Relaxed structures from a DFT study of Nb at the Σ5 (001) twist grain boundary in bcc Mo

They can include metastable forms and reference structures, such as a clean host or a free molecule. Learned potentials proposed many of the starting structures, and made any amorphous part.

A periodic cell (Mo163Nb), relaxed in r2SCAN with the first 32 atoms held:
164
Lattice="9.9636 0 0 0 9.9636 0 -1.9842 1.9842 26.1971" pbc="T T T"
Mo 8.542 0.077 0
Mo 5.398 1.915 0
Mo 3.56 5.059 0
Mo 0.416 6.897 0
Mo 2.547 2.244 0.391
Mo 6.412 4.729 0.389
Mo 7.529 7.226 0.391
Mo 1.431 9.711 0.389
Mo 3.637 0.346 1.726
Mo 0.344 1.646 1.73
Mo 8.619 5.328 1.726
Mo 5.326 6.629 1.73
Mo 7.367 2.426 1.924
Mo 4.48 3.487 1.946
Mo 1.596 4.55 1.923
Mo 2.384 7.408 1.924
Mo 9.462 8.469 1.946
Mo 6.578 9.532 1.923
Mo 4.986 2.981 24.251
Mo 1.066 5.079 24.274
Mo 3.925 5.868 24.273
Mo 0.004 7.963 24.251
Mo 6.049 10.062 24.274
Mo -1.057 10.85 24.273
Mo 1.845 2.138 24.471
Mo -1.837 3.827 24.467
Mo 6.827 7.12 24.471
Mo 3.145 8.81 24.467
Mo 6.228 4.914 25.808
Mo -1.239 6.03 25.807
Mo 1.246 9.896 25.808
Mo 3.743 11.012 25.807
Mo 8.487 0.495 3.415
Mo 5.456 1.497 3.413
Mo 2.483 2.453 3.401
Mo 9.463 3.487 3.409
Mo 6.479 4.52 3.397
Mo 3.505 5.476 3.418
Mo 0.475 6.48 3.413
Mo 7.466 7.434 3.4
Mo 4.481 8.468 3.411
Mo 1.498 9.504 3.396
Mo 3.487 0.488 4.947
Mo 0.494 1.503 4.941
Mo 8.469 5.469 4.947
Mo 5.475 6.487 4.944
Mo 7.469 2.49 4.982
Mo 4.485 3.485 5
Mo 1.498 4.481 4.992
Mo 2.484 7.471 4.985
Mo 9.465 8.468 4.996
Mo 6.48 9.465 4.988
Mo -0.496 3.49 6.545
Mo 6.473 4.482 6.542
Mo 7.471 7.467 6.546
Mo 4.488 8.468 6.548
Mo 1.495 9.467 6.539
Mo 8.471 10.458 6.549
Mo 5.472 1.494 6.551
Mo 2.487 2.49 6.55
Mo 3.489 5.475 6.557
Mo 0.494 6.478 6.554
Mo 0.508 1.501 8.091
Mo 7.468 2.5 8.104
Mo 8.464 5.478 8.105
Mo 5.476 6.469 8.1
Mo 2.498 7.472 8.113
Mo -0.489 8.444 8.141
Mo 6.461 9.464 8.137
Mo 3.482 10.461 8.106
Mo 4.48 3.475 8.153
Mo 1.492 4.496 8.152
Mo 5.475 1.495 9.695
Mo 2.494 2.528 9.698
Mo -0.477 3.486 9.691
Mo 6.452 4.487 9.68
Mo 3.484 5.442 9.701
Mo 0.501 6.476 9.693
Mo 7.47 7.493 9.693
Mo 4.506 8.462 9.689
Mo 1.482 9.469 9.683
Nb 8.466 10.419 9.71
Mo 0.514 1.512 11.18
Mo 7.561 2.576 11.195
Mo 8.37 5.42 11.176
Mo 5.483 6.472 11.167
Mo 2.598 7.534 11.177
Mo 3.388 10.396 11.18
Mo 4.62 3.338 11.366
Mo 1.356 4.639 11.374
Mo -0.346 8.311 11.384
Mo 6.328 9.604 11.388
Mo 2.425 2.727 12.712
Mo 3.557 5.242 12.716
Mo 7.417 7.704 12.718
Mo 8.542 10.226 12.727
Mo -0.463 3.112 13.072
Mo 6.435 4.865 13.079
Mo 4.529 8.093 13.066
Mo 1.45 9.851 13.094
Mo 6.725 2.038 13.508
Mo -0.737 5.923 13.499
Mo 1.748 7.026 13.495
Mo 4.24 10.906 13.499
Mo 4.829 3.154 14.827
Mo 1.159 4.811 14.821
Mo -0.147 8.125 14.836
Mo 6.135 9.791 14.828
Mo 1.927 1.88 15.021
Mo 4.059 6.081 15.023
Mo 6.91 6.859 15.02
Mo -0.925 11.057 15.028
Mo 7.975 3.981 15.056
Mo 2.994 8.964 15.056
Mo 6.938 1.981 16.498
Mo 0.003 3.005 16.515
Mo 2.993 3.981 16.513
Mo 5.984 4.957 16.52
Mo -0.953 5.979 16.5
Mo 1.958 6.963 16.496
Mo 4.984 7.987 16.515
Mo 7.976 8.961 16.512
Mo 1.003 9.938 16.521
Mo 4.028 10.963 16.499
Mo 4.975 2.987 18.043
Mo 1.01 4.974 18.046
Mo -0.006 7.968 18.044
Mo 5.992 9.957 18.047
Mo 1.997 1.982 18.094
Mo 7.976 3.979 18.104
Mo 3.99 5.976 18.087
Mo 6.979 6.963 18.095
Mo 2.994 8.961 18.104
Mo -0.991 10.958 18.088
Mo 6.976 1.99 19.641
Mo 2.994 3.977 19.647
Mo -0.992 5.972 19.65
Mo 1.994 6.972 19.641
Mo 7.976 8.959 19.647
Mo 3.99 10.954 19.649
Mo 0.004 2.986 19.652
Mo 5.986 4.973 19.658
Mo 4.986 7.968 19.653
Mo 1.004 9.955 19.658
Mo 4.986 2.984 21.196
Mo 1.001 4.981 21.203
Mo 3.989 5.968 21.211
Mo 0.005 7.965 21.197
Mo 5.982 9.963 21.203
Mo -0.993 10.95 21.211
Mo 1.988 1.988 21.252
Mo 7.986 3.976 21.255
Mo 6.97 6.97 21.251
Mo 3.004 8.958 21.255
Mo 6.976 2.007 22.78
Mo 0.004 2.982 22.789
Mo 2.997 3.957 22.785
Mo 6.021 4.98 22.801
Mo -1.029 5.966 22.798
Mo 1.994 6.988 22.78
Mo 4.986 7.964 22.79
Mo 7.979 8.939 22.785
Mo 1.039 9.962 22.801
Mo 3.953 10.948 22.798

A periodic cell (Mo163Nb), relaxed in r2SCAN with the first 32 atoms held:
164
Lattice="9.9636 0 0 0 9.9636 0 -1.9842 1.9842 26.1971" pbc="T T T"
Mo 8.542 0.077 0
Mo 5.398 1.915 0
Mo 3.56 5.059 0
Mo 0.416 6.897 0
Mo 2.547 2.244 0.391
Mo 6.412 4.729 0.389
Mo 7.529 7.226 0.391
Mo 1.431 9.711 0.389
Mo 3.637 0.346 1.726
Mo 0.344 1.646 1.73
Mo 8.619 5.328 1.726
Mo 5.326 6.629 1.73
Mo 7.367 2.426 1.924
Mo 4.48 3.487 1.946
Mo 1.596 4.55 1.923
Mo 2.384 7.408 1.924
Mo 9.462 8.469 1.946
Mo 6.578 9.532 1.923
Mo 4.986 2.981 24.251
Mo 1.066 5.079 24.274
Mo 3.925 5.868 24.273
Mo 0.004 7.963 24.251
Mo 6.049 10.062 24.274
Mo -1.057 10.85 24.273
Mo 1.845 2.138 24.471
Mo -1.837 3.827 24.467
Mo 6.827 7.12 24.471
Mo 3.145 8.81 24.467
Mo 6.228 4.914 25.808
Mo -1.239 6.03 25.807
Mo 1.246 9.896 25.808
Mo 3.743 11.012 25.807
Mo 8.487 0.495 3.417
Mo 5.457 1.497 3.41
Mo 2.483 2.453 3.399
Mo 9.464 3.486 3.408
Mo 6.48 4.522 3.394
Mo 3.506 5.476 3.415
Mo 0.475 6.48 3.412
Mo 7.465 7.435 3.397
Mo 4.48 8.467 3.408
Mo 1.497 9.504 3.395
Mo 3.487 0.489 4.946
Mo 0.494 1.504 4.947
Mo 8.469 5.469 4.947
Mo 5.476 6.487 4.943
Mo 7.468 2.49 4.985
Mo 4.482 3.486 4.999
Mo 1.498 4.483 4.994
Mo 2.486 7.473 4.987
Mo 9.466 8.467 5.001
Mo 6.481 9.464 4.992
Mo 5.476 1.494 6.547
Mo 2.489 2.489 6.546
Mo -0.495 3.485 6.542
Mo 6.475 4.487 6.538
Mo 7.473 7.475 6.545
Mo 4.483 8.468 6.543
Mo 1.489 9.469 6.536
Mo 8.472 0.496 6.554
Mo 3.487 5.473 6.553
Mo 0.494 6.476 6.555
Mo 0.495 1.494 8.116
Mo 7.473 2.491 8.108
Mo 4.48 3.477 8.15
Mo 8.467 5.476 8.107
Mo 5.477 6.477 8.092
Mo 2.49 7.477 8.114
Mo 6.48 9.474 8.148
Mo 3.483 10.461 8.101
Mo 1.491 4.495 8.152
Mo -0.495 8.456 8.154
Mo 5.48 1.494 9.675
Mo 2.496 2.521 9.692
Mo -0.484 3.49 9.679
Mo 6.455 4.493 9.674
Mo 3.483 5.442 9.697
Mo 0.498 6.476 9.697
Mo 7.477 7.507 9.693
Mo 4.505 8.458 9.679
Mo 1.481 9.461 9.674
Mo 8.463 10.429 9.696
Mo 5.481 6.476 11.149
Mo 7.547 2.56 11.177
Mo 8.373 5.436 11.17
Mo 2.586 7.513 11.168
Mo 3.413 10.39 11.179
Nb 0.499 1.494 11.255
Mo 4.634 3.335 11.361
Mo 1.36 4.618 11.382
Mo -0.362 8.332 11.381
Mo 6.328 9.615 11.363
Mo 2.489 2.728 12.731
Mo 3.578 5.243 12.713
Mo 7.385 7.707 12.71
Mo 8.475 10.221 12.735
Mo -0.573 3.266 12.993
Mo 1.571 9.684 12.994
Mo 6.421 4.908 13.103
Mo 4.538 8.046 13.094
Mo 6.705 2.07 13.517
Mo -0.746 5.965 13.515
Mo 1.747 6.985 13.513
Mo 4.26 10.88 13.519
Mo 4.798 3.173 14.819
Mo 1.148 4.787 14.815
Mo -0.146 8.159 14.819
Mo 6.17 9.772 14.813
Mo 1.909 1.871 15.001
Mo 4.06 6.073 15.034
Mo 6.906 6.873 15.032
Mo -0.907 11.076 15.003
Mo 7.955 3.994 15.066
Mo 3.012 8.954 15.066
Mo 6.938 1.982 16.488
Mo -0.002 3.006 16.512
Mo 2.987 3.975 16.519
Mo 5.98 4.962 16.532
Mo -0.951 5.989 16.497
Mo 1.954 6.957 16.493
Mo 4.987 7.986 16.527
Mo 7.98 8.972 16.519
Mo 1.005 9.942 16.517
Mo 4.028 10.964 16.492
Mo 4.972 2.987 18.039
Mo 1.006 4.974 18.044
Mo -0.004 7.972 18.041
Mo 5.992 9.96 18.042
Mo 1.994 1.982 18.087
Mo 7.974 3.981 18.106
Mo 3.987 5.978 18.092
Mo 6.979 6.966 18.1
Mo 2.993 8.963 18.106
Mo -0.991 10.961 18.08
Mo 6.973 1.992 19.638
Mo 2.992 3.977 19.648
Mo -0.993 5.974 19.649
Mo 1.993 6.973 19.64
Mo 7.976 8.962 19.648
Mo 3.991 10.955 19.647
Mo 0.002 2.987 19.651
Mo 5.983 4.974 19.661
Mo 4.987 7.97 19.656
Mo 1.005 9.957 19.656
Mo 1.987 1.989 21.248
Mo 4.986 2.985 21.195
Mo 0.999 4.982 21.202
Mo 3.987 5.969 21.213
Mo 0.005 7.967 21.195
Mo 5.981 9.964 21.203
Mo -0.993 10.951 21.208
Mo 7.986 3.976 21.255
Mo 6.97 6.971 21.253
Mo 3.004 8.96 21.255
Mo 6.976 2.007 22.779
Mo 0.004 2.983 22.788
Mo 2.996 3.957 22.785
Mo 6.02 4.98 22.801
Mo -1.03 5.967 22.798
Mo 1.994 6.989 22.78
Mo 4.987 7.966 22.79
Mo 7.979 8.94 22.785
Mo 1.038 9.963 22.8
Mo 3.952 10.949 22.797

A slab (Mo163Nb), relaxed in r2SCAN with the first 32 atoms held:
164
Lattice="9.9636 0 0 0 9.9636 0 0 0 38.3" pbc="T T F"
Mo 6.091 0.108 15.738
Mo 8.925 0.887 15.743
Mo 5.013 2.987 15.703
Mo 1.109 5.09 15.738
Mo 3.943 5.869 15.743
Mo 0.031 7.969 15.703
Mo 1.841 2.189 15.95
Mo 8.189 3.787 15.952
Mo 6.823 7.171 15.95
Mo 3.207 8.769 15.952
Mo 3.747 1.057 17.239
Mo 6.282 4.921 17.241
Mo 8.729 6.039 17.239
Mo 1.3 9.903 17.241
Mo 6.525 2.136 17.725
Mo 3.495 3.86 17.706
Mo 1.543 7.118 17.725
Mo 8.477 8.842 17.706
Mo 9.441 1.721 18.032
Mo 0.591 4.265 18.031
Mo 4.458 6.703 18.032
Mo 5.572 9.247 18.031
Mo 1.653 2.368 19.405
Mo 8.374 3.621 19.4
Mo 6.635 7.35 19.405
Mo 3.392 8.603 19.4
Mo 7.506 0.505 19.589
Mo 4.61 1.551 19.585
Mo 5.417 4.436 19.588
Mo 2.524 5.487 19.589
Mo 9.592 6.533 19.585
Mo 0.435 9.418 19.588
Nb 8.902 0.788 6.386
Mo 6.068 0.221 6.507
Mo 2.127 2.232 6.504
Mo 4.881 2.776 6.5
Mo 8.13 4.205 6.505
Mo 0.9 4.756 6.498
Mo 4.15 6.19 6.496
Mo 6.896 6.751 6.498
Mo 0.182 8.149 6.508
Mo 2.939 8.732 6.502
Mo 1.036 0 7.944
Mo 4.003 0.978 7.948
Mo 7.005 1.998 7.942
Mo 3.031 3.999 7.947
Mo 6.007 4.968 7.948
Mo 2.026 6.95 7.947
Mo 5.02 7.978 7.949
Mo 7.994 8.941 7.939
Mo 0.024 2.97 7.959
Mo 9.009 5.984 7.952
Mo 6.012 0.003 9.537
Mo 8.997 0.984 9.522
Mo 5.016 2.979 9.532
Mo 1.025 4.974 9.538
Mo 4.025 5.977 9.538
Mo 7.011 6.977 9.544
Mo 0.037 7.97 9.535
Mo 3.017 8.96 9.548
Mo 2.028 1.991 9.551
Mo 8.002 3.986 9.551
Mo 4.014 0.992 11.111
Mo 7.008 1.991 11.1
Mo 0.031 2.984 11.106
Mo 3.023 3.979 11.104
Mo 6.016 4.975 11.113
Mo 8.996 5.977 11.113
Mo 2.024 6.976 11.102
Mo 5.018 7.968 11.102
Mo 8.006 8.962 11.1
Mo 1.033 9.962 11.112
Mo 6.01 0.01 12.672
Mo 9.002 0.984 12.671
Mo 2.017 1.997 12.721
Mo 5.015 2.985 12.663
Mo 8.015 3.981 12.72
Mo 1.028 4.987 12.674
Mo 4.022 5.969 12.676
Mo 6.998 6.977 12.718
Mo 0.035 7.971 12.664
Mo 3.031 8.96 12.721
Mo 7.005 2.011 14.231
Mo 0.033 2.987 14.226
Mo 3.025 3.963 14.233
Mo 2.025 6.994 14.233
Mo 5.016 7.969 14.225
Mo 8.007 8.947 14.23
Mo 1.07 0.006 14.262
Mo 3.978 0.986 14.262
Mo 6.053 4.99 14.262
Mo 8.958 5.966 14.261
Mo 2.523 0.504 21.051
Mo 9.501 1.537 21.054
Mo 6.527 2.494 21.066
Mo 3.5 3.496 21.064
Mo 0.528 4.455 21.055
Mo 7.505 5.486 21.051
Mo 4.519 6.518 21.055
Mo 1.545 7.476 21.066
Mo 8.482 8.478 21.064
Mo 5.51 9.437 21.054
Mo 1.528 2.488 22.621
Mo 8.5 3.503 22.622
Mo 6.51 7.47 22.621
Mo 3.518 8.485 22.622
Mo 7.504 0.505 22.658
Mo 4.518 1.502 22.659
Mo 5.509 4.49 22.658
Mo 2.522 5.487 22.658
Mo 9.499 6.484 22.658
Mo 0.528 9.472 22.658
Mo 2.522 0.503 24.197
Mo 9.497 1.507 24.197
Mo 6.512 2.498 24.196
Mo 3.518 3.492 24.203
Mo 0.532 4.49 24.196
Mo 7.503 5.485 24.197
Mo 4.515 6.489 24.197
Mo 1.53 7.48 24.196
Mo 8.5 8.474 24.203
Mo 5.513 9.472 24.196
Mo 7.502 0.509 25.804
Mo 4.523 1.504 25.803
Mo 1.529 2.498 25.782
Mo 8.498 3.493 25.796
Mo 5.512 4.489 25.802
Mo 2.521 5.491 25.804
Mo 9.505 6.485 25.803
Mo 6.51 7.48 25.782
Mo 3.516 8.475 25.796
Mo 0.53 9.471 25.802
Mo 2.522 0.496 27.344
Mo 9.488 1.503 27.342
Mo 6.51 2.499 27.317
Mo 3.53 3.494 27.345
Mo 0.531 4.502 27.341
Mo 7.504 5.478 27.344
Mo 4.506 6.485 27.342
Mo 1.528 7.481 27.317
Mo 8.512 8.476 27.345
Mo 5.513 9.484 27.341
Mo 1.527 2.498 28.899
Mo 6.509 7.479 28.9
Mo 7.485 0.516 28.982
Mo 4.526 1.523 28.984
Mo 8.493 3.477 28.983
Mo 5.532 4.483 28.982
Mo 2.503 5.497 28.982
Mo 9.508 6.505 28.984
Mo 3.512 8.458 28.983
Mo 0.55 9.465 28.982
Mo 6.51 2.501 30.324
Mo 1.529 7.483 30.324
Mo 2.536 0.636 30.422
Mo 9.628 1.49 30.421
Mo 3.39 3.511 30.423
Mo 0.515 4.363 30.42
Mo 7.518 5.618 30.422
Mo 4.646 6.471 30.421
Mo 8.372 8.493 30.423
Mo 5.497 9.345 30.42
Mo 1.528 2.502 31.805
Mo 6.51 7.484 31.805

A slab (Mo163Nb), relaxed in r2SCAN with the first 32 atoms held:
164
Lattice="9.9636 0 0 0 9.9636 0 0 0 38.3" pbc="T T F"
Mo 6.091 0.108 15.738
Mo 8.925 0.887 15.743
Mo 5.013 2.987 15.703
Mo 1.109 5.09 15.738
Mo 3.943 5.869 15.743
Mo 0.031 7.969 15.703
Mo 1.841 2.189 15.95
Mo 8.189 3.787 15.952
Mo 6.823 7.171 15.95
Mo 3.207 8.769 15.952
Mo 3.747 1.057 17.239
Mo 6.282 4.921 17.241
Mo 8.729 6.039 17.239
Mo 1.3 9.903 17.241
Mo 6.525 2.136 17.725
Mo 3.495 3.86 17.706
Mo 1.543 7.118 17.725
Mo 8.477 8.842 17.706
Mo 9.441 1.721 18.032
Mo 0.591 4.265 18.031
Mo 4.458 6.703 18.032
Mo 5.572 9.247 18.031
Mo 1.653 2.368 19.405
Mo 8.374 3.621 19.4
Mo 6.635 7.35 19.405
Mo 3.392 8.603 19.4
Mo 7.506 0.505 19.589
Mo 4.61 1.551 19.585
Mo 5.417 4.436 19.588
Mo 2.524 5.487 19.589
Mo 9.592 6.533 19.585
Mo 0.435 9.418 19.588
Nb 2.933 8.776 6.392
Mo 6.115 0.254 6.5
Mo 8.881 0.789 6.5
Mo 2.147 2.221 6.505
Mo 4.892 2.767 6.499
Mo 8.128 4.203 6.499
Mo 0.912 4.763 6.495
Mo 4.169 6.167 6.507
Mo 6.917 6.749 6.501
Mo 0.111 8.195 6.508
Mo 1.031 0.013 7.947
Mo 7.021 2.015 7.947
Mo 0.031 2.98 7.943
Mo 3.032 4 7.948
Mo 2.019 6.958 7.941
Mo 5.026 7.977 7.942
Mo 7.993 8.956 7.941
Mo 4.013 0.982 7.965
Mo 6.012 4.967 7.95
Mo 9.007 5.989 7.952
Mo 6.017 0.006 9.538
Mo 9.006 0.989 9.535
Mo 5.012 2.983 9.533
Mo 1.034 4.994 9.532
Mo 4.024 5.981 9.539
Mo 7.005 6.974 9.548
Mo 0.039 7.976 9.534
Mo 3.022 8.963 9.535
Mo 2.026 2.002 9.552
Mo 8.011 3.993 9.55
Mo 1.037 0 11.113
Mo 4.015 0.996 11.118
Mo 7.007 1.997 11.101
Mo 0.035 2.988 11.102
Mo 3.027 3.985 11.102
Mo 6.018 4.984 11.113
Mo 9.001 5.982 11.114
Mo 2.026 6.98 11.103
Mo 5.017 7.972 11.101
Mo 8.007 8.965 11.097
Mo 6.012 0.013 12.673
Mo 9.005 0.988 12.672
Mo 2.018 2 12.721
Mo 5.016 2.987 12.664
Mo 8.017 3.984 12.722
Mo 1.029 4.993 12.672
Mo 4.023 5.971 12.675
Mo 6.998 6.979 12.72
Mo 0.036 7.976 12.664
Mo 3.034 8.962 12.72
Mo 7.006 2.014 14.232
Mo 0.033 2.989 14.226
Mo 3.026 3.966 14.232
Mo 2.025 6.996 14.232
Mo 5.016 7.971 14.224
Mo 8.008 8.948 14.23
Mo 1.071 0.008 14.263
Mo 3.979 0.988 14.263
Mo 6.056 4.993 14.262
Mo 8.96 5.967 14.261
Mo 2.523 0.504 21.051
Mo 9.501 1.536 21.054
Mo 6.527 2.494 21.066
Mo 3.5 3.496 21.064
Mo 0.528 4.455 21.055
Mo 7.505 5.486 21.051
Mo 4.519 6.518 21.055
Mo 1.545 7.475 21.066
Mo 8.481 8.477 21.064
Mo 5.51 9.436 21.054
Mo 1.528 2.488 22.621
Mo 8.5 3.503 22.622
Mo 6.51 7.469 22.621
Mo 3.518 8.484 22.622
Mo 7.504 0.504 22.658
Mo 4.518 1.502 22.658
Mo 5.509 4.49 22.658
Mo 2.522 5.486 22.658
Mo 9.499 6.483 22.658
Mo 0.527 9.472 22.658
Mo 2.521 0.502 24.197
Mo 9.497 1.506 24.197
Mo 6.512 2.497 24.196
Mo 3.518 3.491 24.203
Mo 0.531 4.489 24.196
Mo 7.503 5.484 24.197
Mo 4.515 6.488 24.197
Mo 1.53 7.479 24.196
Mo 8.5 8.473 24.203
Mo 5.513 9.471 24.196
Mo 7.502 0.508 25.804
Mo 4.522 1.502 25.803
Mo 1.529 2.497 25.782
Mo 8.498 3.492 25.795
Mo 5.512 4.488 25.802
Mo 2.52 5.489 25.804
Mo 9.504 6.484 25.803
Mo 6.51 7.478 25.782
Mo 3.516 8.473 25.795
Mo 0.53 9.47 25.802
Mo 2.522 0.494 27.344
Mo 9.488 1.502 27.342
Mo 6.51 2.497 27.317
Mo 3.53 3.492 27.345
Mo 0.531 4.501 27.341
Mo 7.504 5.476 27.344
Mo 4.506 6.483 27.342
Mo 1.528 7.479 27.317
Mo 8.512 8.474 27.345
Mo 5.513 9.482 27.341
Mo 1.527 2.496 28.899
Mo 6.508 7.478 28.899
Mo 7.485 0.514 28.982
Mo 4.526 1.522 28.984
Mo 8.493 3.475 28.982
Mo 5.532 4.481 28.982
Mo 2.503 5.495 28.982
Mo 9.507 6.503 28.984
Mo 3.511 8.457 28.982
Mo 0.55 9.463 28.982
Mo 6.51 2.499 30.324
Mo 1.529 7.481 30.324
Mo 2.536 0.635 30.422
Mo 9.627 1.488 30.421
Mo 3.389 3.508 30.423
Mo 0.516 4.361 30.42
Mo 7.518 5.617 30.422
Mo 4.645 6.469 30.421
Mo 8.371 8.49 30.423
Mo 5.498 9.343 30.42
Mo 1.527 2.499 31.805
Mo 6.508 7.481 31.805

A slab (Mo163Nb), relaxed in r2SCAN with the first 32 atoms held:
164
Lattice="9.9636 0 0 0 9.9636 0 0 0 38.3" pbc="T T F"
Mo 6.091 0.108 15.738
Mo 8.925 0.887 15.743
Mo 5.013 2.987 15.703
Mo 1.109 5.09 15.738
Mo 3.943 5.869 15.743
Mo 0.031 7.969 15.703
Mo 1.841 2.189 15.95
Mo 8.189 3.787 15.952
Mo 6.823 7.171 15.95
Mo 3.207 8.769 15.952
Mo 3.747 1.057 17.239
Mo 6.282 4.921 17.241
Mo 8.729 6.039 17.239
Mo 1.3 9.903 17.241
Mo 6.525 2.136 17.725
Mo 3.495 3.86 17.706
Mo 1.543 7.118 17.725
Mo 8.477 8.842 17.706
Mo 9.441 1.721 18.032
Mo 0.591 4.265 18.031
Mo 4.458 6.703 18.032
Mo 5.572 9.247 18.031
Mo 1.653 2.368 19.405
Mo 8.374 3.621 19.4
Mo 6.635 7.35 19.405
Mo 3.392 8.603 19.4
Mo 7.506 0.505 19.589
Mo 4.61 1.551 19.585
Mo 5.417 4.436 19.588
Mo 2.524 5.487 19.589
Mo 9.592 6.533 19.585
Mo 0.435 9.418 19.588
Mo 8.78 1.109 6.5
Mo 2.246 1.885 6.504
Mo 4.793 3.099 6.502
Mo 8.227 3.881 6.504
Mo 0.807 5.091 6.501
Mo 4.243 5.868 6.501
Mo 6.787 7.078 6.504
Mo 0.256 7.859 6.502
Mo 2.804 9.074 6.504
Mo 6.233 9.85 6.5
Mo 1.017 0.008 7.944
Mo 4.032 0.987 7.944
Mo 6.993 1.999 7.941
Mo 0.048 2.98 7.94
Mo 3.009 3.991 7.943
Mo 6.025 4.974 7.946
Mo 8.988 5.984 7.946
Mo 2.041 6.968 7.943
Mo 5.001 7.979 7.94
Mo 8.02 8.959 7.941
Mo 6.014 0.001 9.538
Mo 8.999 0.994 9.538
Mo 5.012 2.988 9.534
Mo 8.007 3.983 9.549
Mo 1.026 4.986 9.538
Mo 4.024 5.973 9.538
Mo 7.006 6.976 9.549
Mo 0.038 7.971 9.534
Mo 3.021 8.967 9.55
Mo 2.029 1.992 9.55
Mo 4.015 0.996 11.111
Mo 7.005 1.994 11.098
Mo 0.035 2.988 11.098
Mo 3.024 3.982 11.099
Mo 6.018 4.98 11.109
Mo 8.996 5.979 11.109
Mo 2.025 6.977 11.099
Mo 5.015 7.97 11.098
Mo 8.008 8.964 11.098
Mo 1.034 9.962 11.11
Mo 6.013 0.007 12.674
Mo 9 0.988 12.675
Mo 2.018 1.996 12.721
Mo 5.014 2.99 12.665
Mo 8.016 3.981 12.721
Mo 1.026 4.992 12.673
Mo 4.023 5.967 12.674
Mo 6.997 6.978 12.721
Mo 0.035 7.969 12.665
Mo 3.032 8.962 12.721
Mo 7.006 2.013 14.229
Mo 0.034 2.987 14.222
Mo 3.026 3.965 14.23
Mo 2.024 6.994 14.23
Mo 5.016 7.972 14.222
Mo 8.007 8.947 14.229
Mo 1.073 0.006 14.261
Mo 3.977 0.988 14.26
Mo 6.051 4.99 14.26
Mo 8.961 5.968 14.259
Mo 2.523 0.504 21.053
Mo 9.501 1.537 21.056
Mo 6.526 2.494 21.067
Mo 3.499 3.497 21.066
Mo 0.528 4.456 21.055
Mo 7.504 5.486 21.053
Mo 4.519 6.519 21.055
Mo 1.544 7.476 21.068
Mo 8.482 8.478 21.065
Mo 5.511 9.437 21.056
Mo 1.528 2.488 22.621
Mo 8.499 3.503 22.622
Mo 6.509 7.471 22.619
Mo 3.517 8.485 22.622
Mo 7.504 0.505 22.658
Mo 4.518 1.503 22.658
Mo 5.509 4.492 22.656
Mo 2.522 5.487 22.658
Mo 9.499 6.484 22.659
Mo 0.527 9.473 22.657
Mo 2.521 0.505 24.199
Mo 9.497 1.507 24.202
Mo 6.511 2.499 24.197
Mo 3.516 3.492 24.206
Mo 0.53 4.491 24.198
Mo 7.503 5.484 24.199
Mo 4.515 6.489 24.196
Mo 1.529 7.482 24.198
Mo 8.499 8.474 24.203
Mo 5.514 9.473 24.197
Mo 7.504 0.512 25.801
Mo 4.522 1.504 25.801
Mo 1.527 2.496 25.781
Mo 8.5 3.493 25.793
Mo 5.515 4.49 25.797
Mo 2.521 5.489 25.802
Mo 9.505 6.484 25.803
Mo 6.51 7.482 25.78
Mo 3.513 8.477 25.794
Mo 0.529 9.472 25.798
Mo 2.523 0.499 27.346
Mo 6.509 2.499 27.318
Mo 3.521 3.492 27.346
Mo 0.532 4.506 27.343
Mo 7.506 5.472 27.345
Mo 4.502 6.487 27.341
Mo 1.525 7.489 27.321
Mo 8.511 8.473 27.344
Mo 5.515 9.483 27.34
Mo 9.487 1.504 27.367
Mo 1.526 2.498 28.906
Mo 6.505 7.475 28.897
Mo 7.481 0.51 28.976
Mo 4.528 1.522 28.978
Mo 8.494 3.485 28.978
Mo 5.527 4.488 28.973
Mo 2.502 5.502 28.979
Mo 9.509 6.501 28.984
Mo 3.515 8.459 28.982
Mo 0.557 9.453 28.973
Mo 6.497 2.526 30.317
Mo 1.523 7.493 30.324
Mo 2.538 0.653 30.421
Mo 3.408 3.511 30.425
Mo 0.544 4.361 30.421
Mo 7.509 5.61 30.421
Mo 4.64 6.475 30.42
Mo 8.365 8.47 30.419
Mo 5.509 9.344 30.416
Nb 9.583 1.465 30.559
Mo 1.626 2.552 31.83
Mo 6.51 7.472 31.807
